Relaxed structures from a DFT study of gaseous SnCl3(NSi2H6); name: trichloro(disilylamido)tin

They can include metastable forms and fragments. An ion may have rearranged or come apart. Learned potentials proposed many of the starting structures.

The neutral form of SnCl3(NSi2H6) (3 Cl, 6 H, 1 N, 2 Si and 1 Sn atoms, singlet), relaxed in ωB97X-D3(BJ):
13
pbc="F F F"
Sn -0.117 1.219 1.348
Cl -2.276 1.494 2.04
Cl 1.108 0.554 3.158
Cl 0.692 3.213 0.579
Si -0.564 -1.689 0.173
N 0.013 -0.081 -0.132
Si 0.695 0.357 -1.667
H -1.057 -1.703 1.576
H -1.672 -2.042 -0.75
H 0.523 -2.687 0.016
H 2.103 0.802 -1.524
H -0.086 1.438 -2.318
H 0.639 -0.874 -2.5

The cation of SnCl3(NSi2H6) (3 Cl, 6 H, 1 N, 2 Si and 1 Sn atoms, charge +1, doublet), relaxed in ωB97X-D3(BJ):
13
pbc="F F F"
Sn -1.759 0.731 -0.554
Cl -2.109 -0.344 -2.503
Cl -1.429 2.952 -0.724
Cl -3.062 0.075 1.162
Si 1.527 1.067 0.303
N 0.122 -0.036 0.034
Si 0.282 -1.82 0.267
H 1.702 1.732 -1.006
H 2.657 0.208 0.705
H 1.048 1.98 1.363
H 0.73 -1.946 1.671
H -1.04 -2.409 -0.007
H 1.33 -2.189 -0.711

The anion of SnCl3(NSi2H6) (3 Cl, 6 H, 1 N, 2 Si and 1 Sn atoms, charge -1, doublet), relaxed in ωB97X-D3(BJ):
13
pbc="F F F"
Sn -0.078 1.379 1.497
Cl -2.429 1.351 1.928
Cl 0.753 -0.225 3.22
Cl 0.151 3.353 -0.015
Si -0.418 -1.595 0.231
N 0.056 0.031 -0.041
Si 0.75 0.455 -1.548
H -1.375 -1.699 1.358
H -1.098 -2.134 -0.99
H 0.726 -2.518 0.495
H 2.03 1.203 -1.416
H -0.145 1.221 -2.457
H 1.078 -0.822 -2.262

The neutral form of SnCl2(NSi2H6) (2 Cl, 6 H, 1 N, 2 Si and 1 Sn atoms, doublet), relaxed in ωB97X-D3(BJ):
12
pbc="F F F"
Sn -0.122 0.903 1.916
Cl 0.885 -0.612 3.37
Cl -2.42 0.841 2.285
Si -1.316 0.022 -1.005
N 0.062 0.169 0.049
Si 1.645 -0.232 -0.54
H -0.776 -0.333 -2.343
H -2.057 1.302 -1.095
H -2.241 -1.042 -0.551
H 1.746 -1.675 -0.865
H 1.979 0.55 -1.756
H 2.614 0.107 0.534

The cation of SnCl2(NSi2H6) (2 Cl, 6 H, 1 N, 2 Si and 1 Sn atoms, charge +1, singlet), relaxed in ωB97X-D3(BJ):
12
pbc="F F F"
Sn -0.321 0.555 1.858
Cl 1.298 0.65 3.388
Cl -2.345 1.151 2.582
Si -1.329 -0.002 -1.162
N -0.007 0.014 0.048
Si 1.619 -0.499 -0.503
H -0.733 0.539 -2.398
H -2.393 0.862 -0.61
H -1.785 -1.394 -1.326
H 1.403 -1.722 -1.299
H 2.195 0.594 -1.306
H 2.398 -0.748 0.728

The anion of SnCl2(NSi2H6) (2 Cl, 6 H, 1 N, 2 Si and 1 Sn atoms, charge -1, singlet), relaxed in ωB97X-D3(BJ):
12
pbc="F F F"
Sn 0.108 1.052 2.07
Cl 0.292 -1.222 3.016
Cl -2.352 1.178 2.059
Si -1.27 -0.038 -0.829
N 0.137 0.369 0.05
Si 1.651 -0.093 -0.566
H -0.83 -0.589 -2.157
H -2.143 1.123 -1.15
H -2.116 -1.092 -0.212
H 1.819 -1.558 -0.803
H 1.988 0.557 -1.873
H 2.718 0.315 0.397
